Relaxed structures: F-43m GaAs(110) on P2/c GdTaO4(001)

4 cells of GaAs(110) on 3 of GdTaO4(001), with [001] along [010]; the film is strained by −3.3% and −3.5% in the plane and +2.1% along its normal. The learned potential PET-MAD placed the film on the substrate, for up to three pairs of terminations. DFT then relaxed up to 6 Å on each side of the interface, with the rest of the substrate held and the rest of the film rigid, and the same atoms of each slab alone.

The interface (48 As, 48 Ga, 21 Gd, 84 O and 21 Ta atoms), relaxed in r2SCAN+rVV10:
222
Lattice="0 5.4617 0 -15.4229 0 0 0 0 56" pbc="T T F"
O -15.173 2.74 6.758
O -10.032 2.74 6.758
O -4.891 2.74 6.758
O -12.047 5.14 6.941
O -6.906 5.14 6.941
O -1.765 5.14 6.941
Ta -10.941 3.945 7.805
Ta -5.8 3.945 7.805
Ta -0.659 3.945 7.805
Gd -13.541 1.294 7.857
Gd -8.4 1.294 7.857
Gd -3.26 1.294 7.857
O -14.756 5.08 8.555
O -9.615 5.08 8.555
O -4.474 5.08 8.555
O -12.261 2.975 8.895
O -7.12 2.975 8.895
O -1.979 2.975 8.895
O -14.933 2.45 9.361
O -9.792 2.45 9.361
O -4.651 2.45 9.361
O -12.327 0.409 9.625
O -7.186 0.409 9.625
O -2.045 0.409 9.625
Ta -11.141 1.624 10.449
Ta -6 1.624 10.449
Ta -0.859 1.624 10.449
Gd -13.729 4.163 10.44
Gd -8.588 4.163 10.44
Gd -3.448 4.163 10.44
O -15.132 0.396 11.248
O -9.991 0.396 11.248
O -4.85 0.396 11.248
O -12.494 2.407 11.664
O -7.353 2.407 11.664
O -2.212 2.407 11.664
O -15.253 3.023 11.868
O -10.112 3.023 11.868
O -4.971 3.023 11.868
O -12.641 5.005 12.29
O -7.5 5.005 12.29
O -2.359 5.005 12.29
Gd -14.03 1.283 13.073
Gd -8.889 1.283 13.073
Gd -3.748 1.283 13.073
Ta -11.46 3.785 13.073
Ta -6.319 3.785 13.073
Ta -1.178 3.785 13.073
O -15.419 5.005 13.855
O -10.278 5.005 13.855
O -5.137 5.005 13.855
O -10.435 2.394 14.44
O -5.294 2.394 14.44
O -0.153 2.394 14.44
O -12.794 3.068 14.351
O -7.653 3.068 14.351
O -2.512 3.068 14.351
O -12.951 0.457 14.935
O -7.81 0.457 14.935
O -2.669 0.457 14.935
Ta -11.769 1.676 15.718
Ta -6.628 1.676 15.718
Ta -1.487 1.676 15.718
Gd -14.34 4.179 15.718
Gd -9.199 4.179 15.718
Gd -4.058 4.179 15.718
O -10.588 0.457 16.5
O -5.447 0.457 16.5
O -0.306 0.457 16.5
O -13.103 2.394 16.995
O -7.962 2.394 16.995
O -2.821 2.394 16.995
O -10.745 3.068 17.085
O -5.604 3.068 17.085
O -0.463 3.068 17.085
O -13.26 5.005 17.58
O -8.119 5.005 17.58
O -2.978 5.005 17.58
Gd -14.649 1.283 18.362
Gd -9.508 1.283 18.362
Gd -4.367 1.283 18.362
Ta -12.079 3.785 18.362
Ta -6.938 3.785 18.362
Ta -1.797 3.785 18.362
O -10.897 5.005 19.145
O -5.756 5.005 19.145
O -0.615 5.005 19.145
O -13.437 3.045 19.627
O -8.277 3.075 19.585
O -3.124 3.055 19.606
O -11.078 2.375 19.714
O -5.905 2.408 19.785
O -0.764 2.381 19.818
O -13.568 0.399 20.233
O -8.404 0.515 20.214
O -3.274 0.461 20.212
Ta -12.456 1.685 21.019
Ta -7.256 1.736 21.035
Gd -4.658 4.219 21.001
Gd -9.778 4.264 20.951
Ta -2.091 1.638 21.055
Gd -14.947 4.096 21.085
O -0.97 0.318 21.854
O -11.373 0.357 21.903
O -6.187 0.408 21.87
O -8.542 2.689 22.136
O -13.779 2.28 22.226
O -3.439 2.562 22.154
O -11.281 3.18 22.252
O -6.122 3.042 22.468
O -1.041 2.856 22.552
O -3.538 5.284 22.833
O -8.829 5.353 22.916
O -13.958 4.868 23.101
Ta -2.401 3.963 23.549
Ta -7.408 4.221 23.467
Ta -12.148 4.529 23.471
Gd -15.259 1.129 23.741
Gd -4.921 1.41 23.694
Gd -9.997 1.798 23.766
O -11.643 0.514 24.41
O -6.177 5.131 24.4
O -1.1 4.827 24.47
O -8.231 3.204 24.783
O -3.598 3.216 24.76
O -11.6 3.328 24.819
As -13.669 1.469 26.406
As -1.928 1.484 26.46
As -5.778 1.674 26.53
As -9.668 1.296 26.629
Ga -11.616 2.718 26.657
Ga -7.86 2.819 26.739
Ga -3.794 2.93 26.779
Ga -0.076 2.767 27.14
Ga -13.528 0.309 28.574
Ga -5.841 0.37 28.556
Ga -1.947 0.395 28.647
As -11.65 4.276 28.573
As -7.744 4.363 28.622
As -3.874 4.463 28.633
Ga -9.722 0.225 28.737
As -0.053 4.42 28.802
As -13.528 1.597 30.66
As -9.696 1.644 30.698
As -5.819 1.622 30.662
As -1.99 1.671 30.702
Ga -7.737 3.046 30.671
Ga -11.638 3.052 30.679
Ga -3.92 3.09 30.663
Ga -0.026 3.01 30.76
Ga -13.543 0.322 32.726
Ga -9.687 0.322 32.726
Ga -5.831 0.322 32.726
Ga -1.975 0.322 32.726
As -11.614 4.372 32.726
As -7.759 4.372 32.726
As -3.903 4.372 32.726
As -0.047 4.372 32.726
As -13.542 1.641 34.766
As -9.687 1.641 34.766
As -5.831 1.641 34.766
As -1.975 1.641 34.766
Ga -11.615 3.052 34.766
Ga -7.759 3.052 34.766
Ga -3.903 3.052 34.766
Ga -0.047 3.052 34.766
Ga -13.543 0.322 36.805
Ga -9.687 0.322 36.805
Ga -5.831 0.322 36.805
Ga -1.975 0.322 36.805
As -11.614 4.372 36.805
As -7.759 4.372 36.805
As -3.903 4.372 36.805
As -0.047 4.372 36.805
As -13.542 1.641 38.845
As -9.687 1.641 38.845
As -5.831 1.641 38.845
As -1.975 1.641 38.845
Ga -11.615 3.052 38.845
Ga -7.759 3.052 38.845
Ga -3.903 3.052 38.845
Ga -0.047 3.052 38.845
Ga -13.543 0.322 40.885
Ga -9.687 0.322 40.885
Ga -5.831 0.322 40.885
Ga -1.975 0.322 40.885
As -11.614 4.372 40.884
As -7.759 4.372 40.884
As -3.903 4.372 40.884
As -0.047 4.372 40.884
As -13.542 1.641 42.924
As -9.687 1.641 42.924
As -5.831 1.641 42.924
As -1.975 1.641 42.924
Ga -11.615 3.052 42.924
Ga -7.759 3.052 42.924
Ga -3.903 3.052 42.924
Ga -0.047 3.052 42.924
Ga -13.544 0.305 44.937
Ga -9.688 0.305 44.937
Ga -5.832 0.305 44.937
Ga -1.976 0.305 44.937
As -11.616 4.345 44.984
As -7.76 4.345 44.984
As -3.905 4.345 44.984
As -0.049 4.345 44.984
As -13.546 1.642 46.965
As -9.691 1.642 46.965
As -5.835 1.642 46.965
As -1.979 1.642 46.965
Ga -11.618 3.07 47.1
Ga -7.762 3.07 47.1
Ga -3.906 3.07 47.1
Ga -0.05 3.07 47.1
Ga -13.55 5.365 48.617
Ga -9.694 5.365 48.617
Ga -5.838 5.365 48.617
Ga -1.982 5.365 48.617
As -11.622 4.157 49.318
As -7.767 4.157 49.318
As -3.911 4.157 49.318
As -0.055 4.157 49.318

The strained slab of F-43m GaAs(110) alone (48 As and 48 Ga atoms), relaxed in r2SCAN+rVV10:
96
Lattice="0 5.4617 0 -15.4229 0 0 0 0 36" pbc="T T F"
As -13.535 1.46 6.501
As -9.679 1.459 6.5
As -5.824 1.458 6.499
As -1.969 1.459 6.501
Ga -11.607 2.667 7.206
Ga -7.751 2.667 7.206
Ga -3.897 2.667 7.206
Ga -0.041 2.667 7.206
Ga -13.534 0.374 8.719
Ga -9.679 0.375 8.719
Ga -5.823 0.374 8.718
Ga -1.968 0.375 8.719
As -11.606 4.403 8.857
As -7.751 4.403 8.856
As -3.895 4.403 8.857
As -0.04 4.404 8.857
As -13.534 1.642 10.832
As -9.678 1.642 10.832
As -5.823 1.641 10.832
As -1.967 1.642 10.832
Ga -11.606 3.066 10.889
Ga -7.75 3.066 10.889
Ga -3.895 3.066 10.889
Ga -0.039 3.066 10.889
Ga -13.533 0.35 12.902
Ga -9.678 0.35 12.902
Ga -5.822 0.35 12.902
Ga -1.966 0.35 12.902
As -11.605 4.4 12.901
As -7.75 4.4 12.901
As -3.894 4.4 12.901
As -0.038 4.4 12.901
As -13.533 1.669 14.941
As -9.677 1.669 14.941
As -5.822 1.669 14.941
As -1.966 1.669 14.941
Ga -11.605 3.081 14.941
Ga -7.75 3.081 14.941
Ga -3.894 3.081 14.941
Ga -0.038 3.081 14.941
Ga -13.533 0.35 16.981
Ga -9.678 0.35 16.981
Ga -5.822 0.35 16.981
Ga -1.966 0.35 16.981
As -11.605 4.4 16.98
As -7.75 4.4 16.98
As -3.894 4.4 16.98
As -0.038 4.4 16.98
As -13.533 1.669 19.02
As -9.677 1.669 19.02
As -5.822 1.669 19.02
As -1.966 1.669 19.02
Ga -11.605 3.081 19.02
Ga -7.75 3.081 19.02
Ga -3.894 3.081 19.02
Ga -0.038 3.081 19.02
Ga -13.533 0.35 21.06
Ga -9.678 0.35 21.06
Ga -5.822 0.35 21.06
Ga -1.966 0.35 21.06
As -11.605 4.4 21.059
As -7.75 4.4 21.059
As -3.894 4.4 21.059
As -0.038 4.4 21.059
As -13.533 1.669 23.099
As -9.677 1.669 23.099
As -5.822 1.669 23.099
As -1.966 1.669 23.099
Ga -11.605 3.081 23.099
Ga -7.75 3.081 23.099
Ga -3.894 3.081 23.099
Ga -0.038 3.081 23.099
Ga -13.534 0.333 25.112
Ga -9.679 0.333 25.112
Ga -5.823 0.333 25.112
Ga -1.967 0.333 25.112
As -11.607 4.373 25.159
As -7.751 4.373 25.159
As -3.895 4.373 25.159
As -0.04 4.373 25.159
As -13.537 1.67 27.14
As -9.681 1.67 27.14
As -5.826 1.67 27.14
As -1.97 1.67 27.14
Ga -11.608 3.098 27.275
Ga -7.753 3.098 27.275
Ga -3.897 3.098 27.275
Ga -0.041 3.098 27.275
Ga -13.54 5.394 28.792
Ga -9.685 5.394 28.792
Ga -5.829 5.394 28.792
Ga -1.973 5.394 28.792
As -11.613 4.186 29.493
As -7.757 4.186 29.493
As -3.902 4.186 29.493
As -0.046 4.186 29.493
